Relaxed structures from a DFT study of these cases:
- a 2-atom Ag cluster on TiN(111), with a full layer of O in the places of the next N
- a single Ag adatom on TiN(111), with a full layer of O in the places of the next N
- a 3-atom Ag cluster on TiN(111), with a full layer of O in the places of the next N
- a 4-atom Ag cluster on TiN(111), with a full layer of O in the places of the next N
- a 5-atom Ag cluster on TiN(111), with a full layer of O in the places of the next N
- a 6-atom Ag cluster on TiN(111), with a full layer of O in the places of the next N

They can include metastable forms and reference structures, such as a clean host or a free molecule. Learned potentials proposed many of the starting structures, and made any amorphous part.

A slab (AgN36O24Ti48), relaxed in r2SCAN+rVV10 with the first 48 atoms held:
109
Lattice="10.3475 0 0 -5.1737 8.9612 0 0 0 27.7" pbc="T T F"
O 1.725 0 2
O 6.898 0 2
O -0.862 1.494 2
O 4.311 1.494 2
O 1.725 2.987 2
O 6.898 2.987 2
O -0.862 4.481 2
O 4.311 4.481 2
O -3.449 5.974 2
O 1.725 5.974 2
O -0.862 7.468 2
O 4.311 7.468 2
Ti 3.449 0 2.95
Ti 8.623 0 2.95
Ti 0.862 1.494 2.95
Ti 6.036 1.494 2.95
Ti -1.725 2.987 2.95
Ti 3.449 2.987 2.95
Ti 0.862 4.481 2.95
Ti 6.036 4.481 2.95
Ti -1.725 5.974 2.95
Ti 3.449 5.974 2.95
Ti -4.312 7.468 2.95
Ti 0.862 7.468 2.95
N 0 0 4.17
N 5.174 0 4.17
N 2.587 1.494 4.17
N 7.761 1.494 4.17
N 0 2.987 4.17
N 5.174 2.987 4.17
N -2.587 4.481 4.17
N 2.587 4.481 4.17
N 0 5.974 4.17
N 5.174 5.974 4.17
N -2.587 7.468 4.17
N 2.587 7.468 4.17
Ti 1.725 0 5.389
Ti 6.898 0 5.389
Ti -0.862 1.494 5.389
Ti 4.311 1.494 5.389
Ti 1.725 2.987 5.389
Ti 6.898 2.987 5.389
Ti -0.862 4.481 5.389
Ti 4.311 4.481 5.389
Ti -3.449 5.974 5.389
Ti 1.725 5.974 5.389
Ti -0.862 7.468 5.389
Ti 4.311 7.468 5.389
N 3.447 0.003 6.611
N 0.862 1.494 6.608
N 6.034 1.491 6.611
N 3.452 2.987 6.611
N 8.622 2.986 6.604
N 0.864 4.48 6.604
N 6.036 4.481 6.608
N -1.726 5.975 6.604
N 3.452 5.974 6.611
N -4.313 7.47 6.611
N 0.862 7.467 6.608
N 3.447 8.959 6.611
Ti -0.003 0.006 7.824
Ti 2.582 1.498 7.824
Ti 7.763 1.498 7.821
Ti -0.002 2.988 7.815
Ti 5.18 2.987 7.824
Ti -2.585 4.48 7.815
Ti 2.581 4.48 7.82
Ti -0.002 5.972 7.813
Ti 5.18 5.973 7.823
Ti -2.585 7.462 7.82
Ti 2.582 7.462 7.823
Ti -0.003 8.954 7.823
N -0.862 4.481 9.039
N 1.725 0 9.065
N 6.899 0 9.065
N -0.856 1.485 9.057
N 4.311 1.494 9.066
N 1.729 2.978 9.057
N 6.888 2.988 9.057
N 4.311 4.481 9.065
N 1.729 5.984 9.057
N 6.888 5.974 9.057
N -0.856 7.476 9.057
N 4.311 7.468 9.066
Ti 8.614 2.972 10.222
Ti 0.881 4.482 10.222
Ti -1.733 5.991 10.222
Ti 3.443 0.004 10.309
Ti 8.618 0.001 10.308
Ti 0.855 1.507 10.305
Ti 6.039 1.49 10.308
Ti 3.454 2.994 10.309
Ti 6.052 4.482 10.305
Ti 3.456 5.972 10.31
Ti -4.308 7.476 10.308
Ti 0.856 7.458 10.306
O 10.344 0.003 11.239
O 2.586 1.498 11.239
O 7.76 1.494 11.237
O 5.177 2.986 11.239
O 2.586 4.481 11.236
O 5.178 5.976 11.239
O -2.586 7.468 11.236
O 2.585 7.463 11.239
O -0.004 8.958 11.239
O -0.011 3.008 11.28
O -2.563 4.481 11.28
O -0.012 5.954 11.28
Ag -0.863 4.48 12.964

A slab (AgN36O24Ti48), relaxed in r2SCAN+rVV10 with the first 48 atoms held:
109
Lattice="10.3475 0 0 -5.1737 8.9612 0 0 0 27.7" pbc="T T F"
O 1.725 0 2
O 6.898 0 2
O -0.862 1.494 2
O 4.311 1.494 2
O 1.725 2.987 2
O 6.898 2.987 2
O -0.862 4.481 2
O 4.311 4.481 2
O -3.449 5.974 2
O 1.725 5.974 2
O -0.862 7.468 2
O 4.311 7.468 2
Ti 3.449 0 2.95
Ti 8.623 0 2.95
Ti 0.862 1.494 2.95
Ti 6.036 1.494 2.95
Ti -1.725 2.987 2.95
Ti 3.449 2.987 2.95
Ti 0.862 4.481 2.95
Ti 6.036 4.481 2.95
Ti -1.725 5.974 2.95
Ti 3.449 5.974 2.95
Ti -4.312 7.468 2.95
Ti 0.862 7.468 2.95
N 0 0 4.17
N 5.174 0 4.17
N 2.587 1.494 4.17
N 7.761 1.494 4.17
N 0 2.987 4.17
N 5.174 2.987 4.17
N -2.587 4.481 4.17
N 2.587 4.481 4.17
N 0 5.974 4.17
N 5.174 5.974 4.17
N -2.587 7.468 4.17
N 2.587 7.468 4.17
Ti 1.725 0 5.389
Ti 6.898 0 5.389
Ti -0.862 1.494 5.389
Ti 4.311 1.494 5.389
Ti 1.725 2.987 5.389
Ti 6.898 2.987 5.389
Ti -0.862 4.481 5.389
Ti 4.311 4.481 5.389
Ti -3.449 5.974 5.389
Ti 1.725 5.974 5.389
Ti -0.862 7.468 5.389
Ti 4.311 7.468 5.389
N 3.452 0 6.611
N 8.623 0 6.6
N 0.865 1.494 6.605
N 6.034 1.495 6.606
N -1.725 2.989 6.605
N 3.449 2.987 6.611
N 0.861 4.478 6.611
N 6.034 4.483 6.611
N -1.725 5.974 6.611
N 3.448 5.971 6.606
N -4.309 7.467 6.606
N 0.86 7.466 6.606
Ti 0 -0.001 7.808
Ti 5.181 0 7.823
Ti 2.583 1.492 7.822
Ti 7.76 1.493 7.808
Ti -0.004 2.98 7.823
Ti 5.176 2.984 7.822
Ti 2.587 4.484 7.822
Ti 7.761 4.476 7.822
Ti 0.002 5.976 7.822
Ti 5.169 5.981 7.823
Ti -2.591 7.468 7.822
Ti 2.586 7.467 7.809
N 6.881 0 9.04
N -0.853 1.509 9.04
N 4.32 7.453 9.04
N 1.724 0 9.063
N 4.308 1.494 9.064
N 1.726 2.99 9.064
N 6.899 2.987 9.063
N -0.861 4.483 9.064
N 4.313 4.478 9.064
N -3.448 5.972 9.064
N 1.725 5.975 9.063
N -0.865 7.468 9.064
Ti 8.623 0 10.133
Ti 3.466 0.001 10.305
Ti 0.866 1.488 10.293
Ti 6.041 1.501 10.291
Ti 3.45 2.989 10.308
Ti 8.616 2.988 10.292
Ti 0.855 4.469 10.305
Ti 6.029 4.495 10.305
Ti -1.724 5.976 10.309
Ti 3.443 5.976 10.292
Ti -4.308 7.476 10.292
Ti 0.867 7.463 10.291
O 5.188 0 11.245
O 2.586 1.492 11.236
O -0.007 2.975 11.244
O 5.176 2.988 11.236
O 2.586 4.482 11.236
O 7.76 4.48 11.236
O 0.001 5.974 11.236
O 5.167 5.987 11.245
O -2.587 7.47 11.236
O 10.329 0 11.276
O 7.77 1.478 11.276
O 2.596 7.484 11.276
Ag 8.618 0 12.962

A slab (AgN36O24Ti48), relaxed in RPBE with the first 48 atoms held:
109
Lattice="10.3475 0 0 -5.1737 8.9612 0 0 0 27.7" pbc="T T F"
O 1.725 0 2
O 6.898 0 2
O -0.862 1.494 2
O 4.311 1.494 2
O 1.725 2.987 2
O 6.898 2.987 2
O -0.862 4.481 2
O 4.311 4.481 2
O -3.449 5.974 2
O 1.725 5.974 2
O -0.862 7.468 2
O 4.311 7.468 2
Ti 3.449 0 2.95
Ti 8.623 0 2.95
Ti 0.862 1.494 2.95
Ti 6.036 1.494 2.95
Ti -1.725 2.987 2.95
Ti 3.449 2.987 2.95
Ti 0.862 4.481 2.95
Ti 6.036 4.481 2.95
Ti -1.725 5.974 2.95
Ti 3.449 5.974 2.95
Ti -4.312 7.468 2.95
Ti 0.862 7.468 2.95
N 0 0 4.17
N 5.174 0 4.17
N 2.587 1.494 4.17
N 7.761 1.494 4.17
N 0 2.987 4.17
N 5.174 2.987 4.17
N -2.587 4.481 4.17
N 2.587 4.481 4.17
N 0 5.974 4.17
N 5.174 5.974 4.17
N -2.587 7.468 4.17
N 2.587 7.468 4.17
Ti 1.725 0 5.389
Ti 6.898 0 5.389
Ti -0.862 1.494 5.389
Ti 4.311 1.494 5.389
Ti 1.725 2.987 5.389
Ti 6.898 2.987 5.389
Ti -0.862 4.481 5.389
Ti 4.311 4.481 5.389
Ti -3.449 5.974 5.389
Ti 1.725 5.974 5.389
Ti -0.862 7.468 5.389
Ti 4.311 7.468 5.389
N 3.447 0.002 6.643
N 0.862 1.494 6.64
N 6.035 1.491 6.643
N 3.452 2.988 6.643
N 8.622 2.986 6.636
N 0.864 4.481 6.636
N 6.036 4.481 6.64
N -1.725 5.975 6.636
N 3.452 5.974 6.643
N -4.312 7.47 6.643
N 0.862 7.467 6.64
N 3.447 8.959 6.643
Ti -0.003 0.005 7.878
Ti 2.583 1.498 7.878
Ti 7.764 1.499 7.875
Ti -0.001 2.989 7.868
Ti 5.18 2.987 7.878
Ti -2.585 4.48 7.868
Ti 2.58 4.48 7.875
Ti -0.001 5.972 7.867
Ti 5.179 5.973 7.878
Ti -2.584 7.461 7.875
Ti 2.583 7.462 7.878
Ti -0.003 8.956 7.878
N 1.724 0.001 9.138
N 6.898 0 9.138
N -0.857 1.485 9.131
N 4.312 1.494 9.139
N 1.729 2.979 9.131
N 6.888 2.987 9.131
N -0.862 4.481 9.112
N 4.312 4.481 9.138
N 1.729 5.983 9.131
N 6.888 5.974 9.131
N -0.857 7.476 9.131
N 4.311 7.468 9.139
Ti 8.617 2.977 10.319
Ti 0.875 4.481 10.318
Ti -1.73 5.985 10.319
Ti 3.443 0.003 10.401
Ti 8.617 0 10.4
Ti 0.853 1.51 10.4
Ti 6.039 1.488 10.4
Ti 3.454 2.994 10.4
Ti 6.055 4.481 10.4
Ti 3.455 5.97 10.401
Ti -4.308 7.475 10.4
Ti 0.854 7.454 10.4
O -0.003 0.003 11.365
O 2.586 1.498 11.365
O 7.76 1.493 11.36
O -0.014 3.011 11.406
O 5.178 2.986 11.365
O -2.559 4.481 11.406
O 2.588 4.481 11.36
O -0.013 5.951 11.406
O 5.178 5.975 11.365
O -2.587 7.469 11.36
O 2.585 7.463 11.365
O -0.003 8.957 11.365
Ag -0.862 4.482 13.265

A slab (AgN36O24Ti48), relaxed in PBEsol with the first 48 atoms held:
109
Lattice="10.3475 0 0 -5.1737 8.9612 0 0 0 27.7" pbc="T T F"
O 1.725 0 2
O 6.898 0 2
O -0.862 1.494 2
O 4.311 1.494 2
O 1.725 2.987 2
O 6.898 2.987 2
O -0.862 4.481 2
O 4.311 4.481 2
O -3.449 5.974 2
O 1.725 5.974 2
O -0.862 7.468 2
O 4.311 7.468 2
Ti 3.449 0 2.95
Ti 8.623 0 2.95
Ti 0.862 1.494 2.95
Ti 6.036 1.494 2.95
Ti -1.725 2.987 2.95
Ti 3.449 2.987 2.95
Ti 0.862 4.481 2.95
Ti 6.036 4.481 2.95
Ti -1.725 5.974 2.95
Ti 3.449 5.974 2.95
Ti -4.312 7.468 2.95
Ti 0.862 7.468 2.95
N 0 0 4.17
N 5.174 0 4.17
N 2.587 1.494 4.17
N 7.761 1.494 4.17
N 0 2.987 4.17
N 5.174 2.987 4.17
N -2.587 4.481 4.17
N 2.587 4.481 4.17
N 0 5.974 4.17
N 5.174 5.974 4.17
N -2.587 7.468 4.17
N 2.587 7.468 4.17
Ti 1.725 0 5.389
Ti 6.898 0 5.389
Ti -0.862 1.494 5.389
Ti 4.311 1.494 5.389
Ti 1.725 2.987 5.389
Ti 6.898 2.987 5.389
Ti -0.862 4.481 5.389
Ti 4.311 4.481 5.389
Ti -3.449 5.974 5.389
Ti 1.725 5.974 5.389
Ti -0.862 7.468 5.389
Ti 4.311 7.468 5.389
N 3.447 0.002 6.596
N 0.862 1.494 6.594
N 6.035 1.491 6.596
N -1.725 2.986 6.591
N 3.452 2.988 6.596
N 0.863 4.481 6.591
N 6.037 4.481 6.594
N -1.725 5.975 6.591
N 3.452 5.974 6.596
N -4.313 7.471 6.596
N 0.862 7.467 6.594
N 3.447 8.959 6.596
Ti -0.003 0.006 7.8
Ti 2.583 1.498 7.8
Ti 7.763 1.498 7.798
Ti -0.001 2.989 7.794
Ti 5.18 2.987 7.8
Ti -2.585 4.48 7.794
Ti 2.581 4.48 7.797
Ti -0.002 5.972 7.792
Ti 5.18 5.973 7.8
Ti -2.585 7.463 7.797
Ti 2.582 7.462 7.8
Ti -0.003 8.955 7.8
N 1.724 0.001 9.029
N -0.857 1.485 9.023
N 4.312 1.494 9.03
N 1.729 2.979 9.023
N 6.889 2.987 9.023
N -0.862 4.481 9.008
N 4.313 4.481 9.029
N 1.729 5.983 9.023
N 6.889 5.974 9.023
N -0.857 7.476 9.023
N 4.311 7.468 9.03
N 1.724 8.96 9.029
Ti 8.614 2.971 10.181
Ti 0.881 4.481 10.182
Ti -1.733 5.991 10.182
Ti 3.443 0.003 10.263
Ti 8.618 0 10.262
Ti 0.856 1.505 10.26
Ti 6.039 1.489 10.262
Ti 3.454 2.993 10.262
Ti 6.049 4.481 10.26
Ti 3.455 5.971 10.263
Ti -4.308 7.475 10.262
Ti 0.857 7.459 10.261
O 10.344 0.002 11.195
O 2.587 1.497 11.194
O 7.759 1.491 11.192
O -0.01 3.005 11.24
O 5.177 2.985 11.195
O -2.567 4.481 11.24
O 2.589 4.481 11.192
O -0.01 5.957 11.24
O 5.177 5.976 11.195
O -2.588 7.47 11.192
O 2.586 7.464 11.194
O -0.003 8.959 11.194
Ag -0.863 4.48 12.882

A slab (Ag2N36O24Ti48, net moment 0.8 μB), relaxed in r2SCAN+rVV10 with the first 48 atoms held:
110
Lattice="10.3475 0 0 -5.1737 8.9612 0 0 0 27.7" pbc="T T F"
O 1.725 0 2
O 6.898 0 2
O -0.862 1.494 2
O 4.311 1.494 2
O 1.725 2.987 2
O 6.898 2.987 2
O -0.862 4.481 2
O 4.311 4.481 2
O -3.449 5.974 2
O 1.725 5.974 2
O -0.862 7.468 2
O 4.311 7.468 2
Ti 3.449 0 2.95
Ti 8.623 0 2.95
Ti 0.862 1.494 2.95
Ti 6.036 1.494 2.95
Ti -1.725 2.987 2.95
Ti 3.449 2.987 2.95
Ti 0.862 4.481 2.95
Ti 6.036 4.481 2.95
Ti -1.725 5.974 2.95
Ti 3.449 5.974 2.95
Ti -4.312 7.468 2.95
Ti 0.862 7.468 2.95
N 0 0 4.17
N 5.174 0 4.17
N 2.587 1.494 4.17
N 7.761 1.494 4.17
N 0 2.987 4.17
N 5.174 2.987 4.17
N -2.587 4.481 4.17
N 2.587 4.481 4.17
N 0 5.974 4.17
N 5.174 5.974 4.17
N -2.587 7.468 4.17
N 2.587 7.468 4.17
Ti 1.725 0 5.389
Ti 6.898 0 5.389
Ti -0.862 1.494 5.389
Ti 4.311 1.494 5.389
Ti 1.725 2.987 5.389
Ti 6.898 2.987 5.389
Ti -0.862 4.481 5.389
Ti 4.311 4.481 5.389
Ti -3.449 5.974 5.389
Ti 1.725 5.974 5.389
Ti -0.862 7.468 5.389
Ti 4.311 7.468 5.389
N 3.451 0.002 6.611
N 0.865 1.493 6.608
N 6.034 1.491 6.609
N 3.452 2.989 6.611
N 8.621 2.984 6.603
N 0.863 4.481 6.605
N 6.035 4.482 6.608
N -1.725 5.975 6.605
N 3.45 5.977 6.611
N -4.312 7.471 6.611
N 0.861 7.466 6.609
N 3.448 8.959 6.609
Ti -0.004 0.006 7.822
Ti 2.587 1.496 7.822
Ti 7.761 1.493 7.819
Ti -0.003 2.988 7.812
Ti 5.181 2.987 7.822
Ti -2.585 4.479 7.812
Ti 2.581 4.484 7.816
Ti -0.003 5.97 7.82
Ti 5.176 5.975 7.822
Ti -2.581 7.465 7.816
Ti 2.583 7.47 7.83
Ti 0.004 8.96 7.83
N -0.858 4.488 9.041
N 6.898 0 9.067
N -0.856 1.485 9.052
N 4.309 1.495 9.065
N 1.73 2.981 9.056
N 6.887 2.989 9.052
N 4.309 4.48 9.064
N 1.728 5.979 9.061
N 6.89 5.976 9.056
N -0.86 7.473 9.061
N 4.313 7.466 9.065
N -3.448 8.959 9.064
Ti -1.721 2.994 10.196
Ti 0.855 1.506 10.309
Ti 6.037 1.483 10.288
Ti 3.461 2.988 10.312
Ti 0.873 4.474 10.251
Ti 6.05 4.481 10.309
Ti -1.736 5.98 10.25
Ti 3.447 5.974 10.311
Ti -4.317 7.479 10.312
Ti 0.861 7.465 10.297
Ti -1.724 8.959 10.312
Ti 3.439 8.957 10.288
O 0.001 0.01 11.243
O 2.586 1.496 11.235
O -0.004 2.991 11.249
O 5.182 2.993 11.243
O -2.582 4.479 11.249
O 2.587 4.48 11.236
O 5.177 5.974 11.235
O -2.587 7.467 11.236
O 2.587 7.463 11.244
O -0.004 8.959 11.244
O 7.765 1.501 11.287
O -0.013 5.952 11.289
Ag 8.415 2.626 13.234
Ag -0.614 4.919 13.289

A slab (Ag2N36O24Ti48, net moment 0.8 μB), relaxed in r2SCAN+rVV10 with the first 48 atoms held:
110
Lattice="10.3475 0 0 -5.1737 8.9612 0 0 0 27.7" pbc="T T F"
O 1.725 0 2
O 6.898 0 2
O -0.862 1.494 2
O 4.311 1.494 2
O 1.725 2.987 2
O 6.898 2.987 2
O -0.862 4.481 2
O 4.311 4.481 2
O -3.449 5.974 2
O 1.725 5.974 2
O -0.862 7.468 2
O 4.311 7.468 2
Ti 3.449 0 2.95
Ti 8.623 0 2.95
Ti 0.862 1.494 2.95
Ti 6.036 1.494 2.95
Ti -1.725 2.987 2.95
Ti 3.449 2.987 2.95
Ti 0.862 4.481 2.95
Ti 6.036 4.481 2.95
Ti -1.725 5.974 2.95
Ti 3.449 5.974 2.95
Ti -4.312 7.468 2.95
Ti 0.862 7.468 2.95
N 0 0 4.17
N 5.174 0 4.17
N 2.587 1.494 4.17
N 7.761 1.494 4.17
N 0 2.987 4.17
N 5.174 2.987 4.17
N -2.587 4.481 4.17
N 2.587 4.481 4.17
N 0 5.974 4.17
N 5.174 5.974 4.17
N -2.587 7.468 4.17
N 2.587 7.468 4.17
Ti 1.725 0 5.389
Ti 6.898 0 5.389
Ti -0.862 1.494 5.389
Ti 4.311 1.494 5.389
Ti 1.725 2.987 5.389
Ti 6.898 2.987 5.389
Ti -0.862 4.481 5.389
Ti 4.311 4.481 5.389
Ti -3.449 5.974 5.389
Ti 1.725 5.974 5.389
Ti -0.862 7.468 5.389
Ti 4.311 7.468 5.389
N 3.448 0.002 6.608
N 0.862 1.495 6.609
N 6.036 1.491 6.611
N -1.725 2.987 6.605
N 3.45 2.985 6.611
N 0.863 4.48 6.605
N 6.035 4.479 6.607
N -1.726 5.977 6.603
N 3.451 5.973 6.612
N -4.313 7.47 6.609
N 0.864 7.468 6.607
N 3.45 8.959 6.611
Ti 0.003 0.001 7.83
Ti 2.584 1.49 7.829
Ti 7.767 1.496 7.817
Ti -0.003 2.991 7.82
Ti 5.176 2.986 7.822
Ti -2.585 4.482 7.812
Ti 2.581 4.477 7.816
Ti -0.002 5.973 7.811
Ti 5.181 5.974 7.822
Ti -2.588 7.469 7.818
Ti 2.586 7.465 7.821
Ti -0.004 8.955 7.821
N -0.857 4.473 9.04
N 1.725 0 9.067
N 6.899 0.002 9.063
N -0.86 1.488 9.061
N 4.313 1.495 9.065
N 1.728 2.983 9.061
N 6.89 2.985 9.056
N 4.31 4.481 9.064
N 1.73 5.98 9.056
N 6.887 5.973 9.052
N -0.855 7.477 9.051
N 4.309 7.467 9.065
Ti -1.722 5.969 10.192
Ti 3.439 0.005 10.293
Ti 8.625 0.003 10.311
Ti 0.861 1.497 10.294
Ti 6.032 1.484 10.309
Ti 3.447 2.989 10.311
Ti 8.61 2.983 10.251
Ti 0.872 4.49 10.253
Ti 6.05 4.481 10.31
Ti 3.462 5.974 10.31
Ti -4.309 7.479 10.291
Ti 0.857 7.458 10.308
O 10.344 0.002 11.244
O 2.587 1.498 11.244
O 7.761 1.494 11.236
O 5.176 2.987 11.235
O -2.583 4.483 11.249
O 2.586 4.481 11.236
O -0.003 5.973 11.249
O 5.182 5.969 11.242
O 2.585 7.465 11.234
O 0 8.951 11.242
O -0.012 3.008 11.289
O -2.58 7.458 11.288
Ag -1.852 6.263 13.207
Ag -0.569 3.952 13.328

A slab (Ag2N36O24Ti48, net moment 0.3 μB), relaxed in r2SCAN+rVV10 with the first 48 atoms held:
110
Lattice="10.3475 0 0 -5.1737 8.9612 0 0 0 27.7" pbc="T T F"
O 1.725 0 2
O 6.898 0 2
O -0.862 1.494 2
O 4.311 1.494 2
O 1.725 2.987 2
O 6.898 2.987 2
O -0.862 4.481 2
O 4.311 4.481 2
O -3.449 5.974 2
O 1.725 5.974 2
O -0.862 7.468 2
O 4.311 7.468 2
Ti 3.449 0 2.95
Ti 8.623 0 2.95
Ti 0.862 1.494 2.95
Ti 6.036 1.494 2.95
Ti -1.725 2.987 2.95
Ti 3.449 2.987 2.95
Ti 0.862 4.481 2.95
Ti 6.036 4.481 2.95
Ti -1.725 5.974 2.95
Ti 3.449 5.974 2.95
Ti -4.312 7.468 2.95
Ti 0.862 7.468 2.95
N 0 0 4.17
N 5.174 0 4.17
N 2.587 1.494 4.17
N 7.761 1.494 4.17
N 0 2.987 4.17
N 5.174 2.987 4.17
N -2.587 4.481 4.17
N 2.587 4.481 4.17
N 0 5.974 4.17
N 5.174 5.974 4.17
N -2.587 7.468 4.17
N 2.587 7.468 4.17
Ti 1.725 0 5.389
Ti 6.898 0 5.389
Ti -0.862 1.494 5.389
Ti 4.311 1.494 5.389
Ti 1.725 2.987 5.389
Ti 6.898 2.987 5.389
Ti -0.862 4.481 5.389
Ti 4.311 4.481 5.389
Ti -3.449 5.974 5.389
Ti 1.725 5.974 5.389
Ti -0.862 7.468 5.389
Ti 4.311 7.468 5.389
N 3.447 0.001 6.608
N 0.861 1.493 6.606
N 6.034 1.492 6.608
N 3.449 2.987 6.607
N 8.621 2.985 6.606
N 0.862 4.48 6.605
N 6.037 4.479 6.609
N -1.725 5.973 6.605
N 3.451 5.974 6.606
N -4.311 7.467 6.608
N 0.862 7.467 6.605
N 3.448 8.959 6.609
Ti 2.582 1.497 7.819
Ti 7.757 1.49 7.814
Ti -0.002 2.986 7.812
Ti 5.171 2.983 7.81
Ti -2.582 4.479 7.819
Ti 2.585 4.48 7.811
Ti -0.002 5.973 7.812
Ti 5.174 5.973 7.814
Ti -2.585 7.462 7.816
Ti 2.582 7.461 7.818
Ti -5.173 8.96 7.81
Ti 0 8.955 7.816
N 6.899 0.002 9.058
N 4.312 1.493 9.059
N 9.484 1.49 9.058
N 1.728 2.978 9.053
N 6.896 2.986 9.058
N -0.87 4.478 9.051
N 4.312 4.479 9.058
N 1.728 5.978 9.051
N 6.894 5.973 9.058
N -0.864 7.469 9.058
N 4.311 7.468 9.058
N -3.451 8.959 9.059
Ti 0.865 4.473 10.219
Ti 3.449 0 10.303
Ti 0.857 1.498 10.307
Ti 6.034 1.492 10.301
Ti -1.72 2.988 10.304
Ti 3.447 2.994 10.307
Ti 6.043 4.482 10.302
Ti -1.726 5.978 10.279
Ti 3.446 5.971 10.305
Ti -4.309 7.468 10.301
Ti 0.859 7.471 10.278
Ti 3.444 8.956 10.302
O 5.171 0.001 11.23
O 2.585 1.495 11.232
O 7.759 1.492 11.227
O -0.007 2.984 11.233
O 5.173 2.987 11.228
O -2.582 4.476 11.233
O 2.591 4.485 11.233
O 5.173 5.973 11.227
O -2.588 7.469 11.23
O 2.586 7.46 11.233
O 5.172 8.96 11.228
O -0.002 5.976 11.268
Ag 0.595 4.982 13.249
Ag 1.546 3.411 15.026

A slab (Ag2N36O24Ti48, net moment 0.3 μB), relaxed in r2SCAN+rVV10 with the first 48 atoms held:
110
Lattice="10.3475 0 0 -5.1737 8.9612 0 0 0 27.7" pbc="T T F"
O 1.725 0 2
O 6.898 0 2
O -0.862 1.494 2
O 4.311 1.494 2
O 1.725 2.987 2
O 6.898 2.987 2
O -0.862 4.481 2
O 4.311 4.481 2
O -3.449 5.974 2
O 1.725 5.974 2
O -0.862 7.468 2
O 4.311 7.468 2
Ti 3.449 0 2.95
Ti 8.623 0 2.95
Ti 0.862 1.494 2.95
Ti 6.036 1.494 2.95
Ti -1.725 2.987 2.95
Ti 3.449 2.987 2.95
Ti 0.862 4.481 2.95
Ti 6.036 4.481 2.95
Ti -1.725 5.974 2.95
Ti 3.449 5.974 2.95
Ti -4.312 7.468 2.95
Ti 0.862 7.468 2.95
N 0 0 4.17
N 5.174 0 4.17
N 2.587 1.494 4.17
N 7.761 1.494 4.17
N 0 2.987 4.17
N 5.174 2.987 4.17
N -2.587 4.481 4.17
N 2.587 4.481 4.17
N 0 5.974 4.17
N 5.174 5.974 4.17
N -2.587 7.468 4.17
N 2.587 7.468 4.17
Ti 1.725 0 5.389
Ti 6.898 0 5.389
Ti -0.862 1.494 5.389
Ti 4.311 1.494 5.389
Ti 1.725 2.987 5.389
Ti 6.898 2.987 5.389
Ti -0.862 4.481 5.389
Ti 4.311 4.481 5.389
Ti -3.449 5.974 5.389
Ti 1.725 5.974 5.389
Ti -0.862 7.468 5.389
Ti 4.311 7.468 5.389
N 8.623 0 6.607
N 0.864 1.493 6.608
N 6.036 1.493 6.604
N -1.723 2.987 6.605
N 3.448 2.987 6.605
N 0.864 4.481 6.608
N 6.036 4.48 6.604
N -1.725 5.973 6.607
N 3.448 5.976 6.607
N 0.861 7.468 6.607
N 6.035 7.467 6.607
N -1.726 8.959 6.607
Ti 5.173 0.003 7.814
Ti 2.59 1.494 7.817
Ti 7.759 1.495 7.812
Ti 0 2.986 7.814
Ti 5.172 2.986 7.809
Ti 2.59 4.479 7.817
Ti 7.759 4.478 7.812
Ti -0.001 5.974 7.811
Ti 5.173 5.97 7.813
Ti -2.59 7.463 7.817
Ti 2.584 7.47 7.817
Ti 5.173 8.96 7.811
N 6.902 2.987 9.048
N 1.724 0 9.06
N 4.307 1.492 9.054
N 9.485 1.492 9.059
N 1.722 2.987 9.059
N -0.862 4.482 9.059
N 4.307 4.482 9.054
N -3.445 5.98 9.054
N 1.724 5.973 9.06
N -0.862 7.467 9.06
N 4.312 7.468 9.06
N 1.728 8.955 9.055
Ti 6.036 1.483 10.248
Ti 6.036 4.493 10.248
Ti 3.452 0.002 10.304
Ti 8.62 0.008 10.306
Ti 0.867 1.496 10.301
Ti -1.726 2.989 10.3
Ti 3.447 2.988 10.28
Ti 0.868 4.481 10.301
Ti -1.727 5.969 10.306
Ti 3.453 5.975 10.305
Ti 0.861 7.47 10.303
Ti 6.034 7.468 10.303
O -0.001 0.001 11.228
O 5.172 0.001 11.228
O 2.589 1.492 11.23
O 7.757 1.503 11.233
O -0.001 2.987 11.226
O 2.59 4.482 11.23
O 7.757 4.472 11.233
O -0.001 5.973 11.228
O 5.173 5.973 11.228
O -2.587 7.467 11.227
O 2.587 7.469 11.228
O 5.181 2.988 11.259
Ag 6.017 2.981 13.353
Ag 7.06 2.942 15.684
